Relaxed structures from a DFT study of Na on Al's site in AlN (P63mc)

They can include metastable forms, forms that only their symmetry keeps from distorting, and reference structures, such as a clean host or a free molecule. Many lattices were held, and may come from another functional. Learned potentials proposed many of the starting structures, and made any amorphous part.

A supercell with the defect (79 Al, 80 N and 1 Na atoms, charge -2), relaxed in r2SCAN:
160
Lattice="-12.4285 0 0 6.2142 -5.3817 9.9579 -1.5536 13.4542 0" pbc="T T T"
Al -12.429 7.179 0
Al -9.312 7.154 0.005
Na -12.427 12.561 0.019
Al -6.214 12.565 0.01
N -7.761 -0.898 1.909
N -4.661 -0.892 1.91
N -1.56 -0.896 1.909
N -9.316 1.803 1.909
N -6.214 1.792 1.898
N -3.108 1.796 1.9
N -0.005 1.805 1.912
N -10.876 4.484 1.9
N -7.759 4.488 1.9
N -4.661 4.482 1.893
N -1.56 4.489 1.901
N -9.317 7.164 1.904
N -6.21 7.176 1.892
N -3.114 7.166 1.899
N -0.001 7.173 1.901
N -10.871 9.856 1.905
N -7.766 9.865 1.899
N -4.662 9.868 1.899
N -1.558 9.856 1.905
N -10.875 -0.896 2.245
Al -10.875 0.9 2.521
Al -7.776 0.892 2.486
Al -4.661 0.898 2.491
Al -1.546 0.893 2.487
Al -9.319 3.588 2.485
Al -6.213 3.582 2.483
Al -3.107 3.586 2.487
Al -0.004 3.589 2.491
Al -10.876 6.276 2.487
Al -7.76 6.279 2.492
Al -4.665 6.275 2.49
Al -1.555 6.281 2.487
Al -9.323 8.967 2.482
Al -6.213 8.97 2.486
Al -3.106 8.968 2.481
Al 0 8.977 2.487
Al -10.874 11.657 2.52
Al -7.769 11.663 2.489
Al -4.659 11.665 2.49
Al -1.554 11.658 2.52
N -9.277 -1.822 4.435
N -6.206 -1.792 4.388
N -3.115 -1.791 4.388
N -0.045 -1.822 4.435
N -7.767 0.898 4.394
N -4.66 0.898 4.393
N -1.554 0.899 4.396
N 1.553 0.951 4.437
N -9.319 3.599 4.385
N -6.212 3.582 4.376
N -3.105 3.587 4.384
N -0.006 3.602 4.395
N -7.76 6.279 4.386
N -4.665 6.274 4.385
N -1.554 6.279 4.383
N 1.551 6.278 4.384
N -9.318 8.961 4.376
N -6.213 8.966 4.383
N -3.111 8.961 4.375
N 0 8.968 4.393
Al 1.553 -0.898 4.871
Al -7.757 -0.899 4.993
Al -4.661 -0.9 4.985
Al -1.565 -0.899 4.992
Al -9.316 1.808 4.991
Al -6.215 1.793 4.982
Al -3.106 1.795 4.982
Al -0.005 1.808 4.992
Al -7.762 4.484 4.974
Al -4.663 4.479 4.974
Al -1.559 4.492 4.985
Al 1.556 4.488 4.983
Al -9.319 7.175 4.973
Al -6.213 7.177 5.006
Al -3.11 7.176 4.973
Al 0 7.175 4.981
Al -7.771 9.865 4.972
Al -4.657 9.866 4.972
Al -1.563 9.854 4.992
Al 1.563 9.854 4.992
N 1.553 -0.897 6.838
N -6.231 -3.581 6.852
N -3.09 -3.58 6.852
N 0.001 -3.599 6.889
N 3.106 -3.598 6.89
N -7.762 -0.89 6.888
N -4.66 -0.901 6.885
N -1.559 -0.89 6.888
N -6.211 1.789 6.881
N -3.108 1.791 6.879
N -0.008 1.803 6.89
N 3.114 1.798 6.887
N -7.763 4.466 6.852
N -4.662 4.464 6.852
N -1.558 4.488 6.884
N 1.556 4.487 6.883
N -9.333 7.183 6.852
N -6.213 7.176 6.897
N -3.096 7.183 6.851
N 0 7.172 6.876
Al 0.007 -1.793 7.443
Al 3.1 -1.791 7.443
Al 1.554 0.888 7.442
Al -6.216 -1.802 7.483
Al -3.105 -1.802 7.483
Al -7.767 0.9 7.475
Al -4.66 0.894 7.474
Al -1.555 0.898 7.475
Al -6.214 3.593 7.471
Al -3.115 3.589 7.482
Al 0 3.596 7.477
Al 3.115 3.593 7.483
Al -7.786 6.266 7.492
Al -4.642 6.265 7.492
Al -1.561 6.286 7.482
Al 1.56 6.286 7.481
Al -6.214 8.995 7.492
Al -3.115 8.963 7.473
Al 0 8.963 7.475
Al 3.115 8.963 7.473
N -4.661 -4.212 9.289
N -4.434 6.141 9.288
N 4.434 6.144 9.288
N -1.552 -4.483 9.372
N 1.554 -4.478 9.374
N 4.659 -4.48 9.373
N 0.006 -1.797 9.357
N 3.101 -1.79 9.358
N -6.245 -1.748 9.376
N -3.077 -1.747 9.377
N -4.661 0.894 9.373
N -1.539 0.897 9.371
N 1.546 0.881 9.355
N 4.654 0.905 9.374
N -3.082 3.536 9.375
N 3.08 3.543 9.376
N -6.214 3.579 9.369
N 0.002 3.59 9.372
N -1.514 6.284 9.375
N 1.514 6.287 9.374
Al 1.551 -0.904 9.947
Al 0.007 1.798 9.948
Al -4.636 4.479 9.949
Al 4.636 4.481 9.949
Al -6.203 -3.562 9.953
Al -3.118 -3.563 9.952
Al -0.006 -3.591 9.951
Al 3.113 -3.587 9.952
Al -4.662 -0.905 9.953
Al -1.534 -0.888 9.956
Al 4.646 -0.884 9.956
Al 3.092 1.778 9.955
Al -1.558 4.489 9.952
Al 1.558 4.494 9.952
Al -3.1 7.153 9.952
Al 3.1 7.155 9.952
